Relaxed structures from a DFT study of a free-standing 0.81 nm diameter [010] nanowire of TiSi2 (Fddd); with a the shortest axis and c the longest, 30 atoms per repeat

They can include metastable forms, forms that only their symmetry keeps from distorting, and reference structures, such as a clean host or a free molecule. Many lattices were held, and may come from another functional.

A wire (20 Si and 10 Ti atoms), relaxed in PBEsol:
30
Lattice="8.2338 0 0 0 18.3 0 0 -9.15 15.8483" pbc="T F F"
Si 4.603 2.934 4.583
Si 3.423 5.057 4.611
Si 0.613 5.05 4.724
Si 7.339 2.914 4.775
Ti 6.063 5.15 4.75
Ti 1.972 2.835 4.947
Si 5.643 1.938 6.562
Si 2.491 6.215 6.577
Si 5.592 6.498 6.751
Ti 8.129 1.725 6.86
Ti 4.063 4.046 6.91
Si 1.088 4.077 6.863
Si 6.83 4.094 6.858
Ti 8.173 6.37 6.916
Si 2.373 2.103 7.412
Si 3.803 7.047 8.437
Ti 6.236 2.78 8.932
Ti 2.113 5.104 8.939
Si 5.087 5.073 8.985
Si 7.579 5.056 8.99
Ti 6.28 7.424 8.988
Si 0.583 2.652 9.098
Si 3.685 2.935 9.271
Si 0.532 7.212 9.286
Ti 4.204 6.315 10.901
Ti 0.113 4 11.099
Si 5.563 4.1 11.124
Si 7.07 6.236 11.073
Si 2.753 4.093 11.237
Si 1.573 6.217 11.265

A wire (20 Si and 10 Ti atoms), relaxed in r2SCAN:
30
Lattice="8.2338 0 0 0 18.3 0 0 -9.15 15.8483" pbc="T F F"
Si 4.597 2.938 4.565
Si 3.419 5.053 4.583
Si 0.611 5.041 4.674
Ti 6.068 5.151 4.726
Si 7.34 2.911 4.773
Ti 1.974 2.812 4.949
Si 5.642 1.947 6.538
Si 2.485 6.215 6.535
Si 5.63 6.536 6.708
Si 1.065 4.094 6.825
Ti 8.112 1.722 6.873
Ti 4.066 4.066 6.914
Si 6.825 4.1 6.854
Ti 8.189 6.377 6.915
Si 2.333 2.174 7.485
Si 3.842 6.976 8.364
Ti 6.221 2.773 8.933
Ti 2.109 5.084 8.934
Si 7.584 5.05 8.995
Si 5.111 5.056 9.023
Ti 6.297 7.428 8.975
Si 0.545 2.614 9.14
Si 3.69 2.935 9.314
Si 0.534 7.203 9.31
Ti 4.202 6.338 10.899
Ti 0.107 3.999 11.122
Si 7.069 6.239 11.076
Si 5.564 4.109 11.174
Si 2.756 4.097 11.265
Si 1.579 6.212 11.283

A wire (20 Si and 10 Ti atoms, net moment 2 μB), relaxed in r2SCAN:
30
Lattice="8.2338 0 0 0 18.3 0 0 -9.15 15.8483" pbc="T F F"
Si 4.595 2.916 4.581
Si 3.433 5.047 4.589
Si 0.59 5.071 4.665
Ti 6.074 5.148 4.722
Si 7.339 2.904 4.782
Ti 1.969 2.809 4.933
Si 5.627 1.943 6.548
Si 2.475 6.215 6.526
Si 5.648 6.562 6.685
Si 1.048 4.103 6.799
Ti 8.099 1.722 6.884
Ti 4.06 4.076 6.93
Si 6.806 4.107 6.852
Ti 8.19 6.385 6.917
Si 2.307 2.206 7.51
Si 3.868 6.944 8.339
Ti 6.219 2.765 8.931
Ti 2.115 5.074 8.918
Si 5.127 5.047 9.049
Si 7.603 5.043 8.997
Ti 6.31 7.428 8.964
Si 0.528 2.588 9.164
Si 3.7 2.935 9.322
Si 0.548 7.207 9.3
Ti 4.206 6.341 10.915
Ti 0.102 4.002 11.126
Si 7.07 6.246 11.066
Si 5.585 4.079 11.183
Si 2.742 4.103 11.259
Si 1.58 6.234 11.267
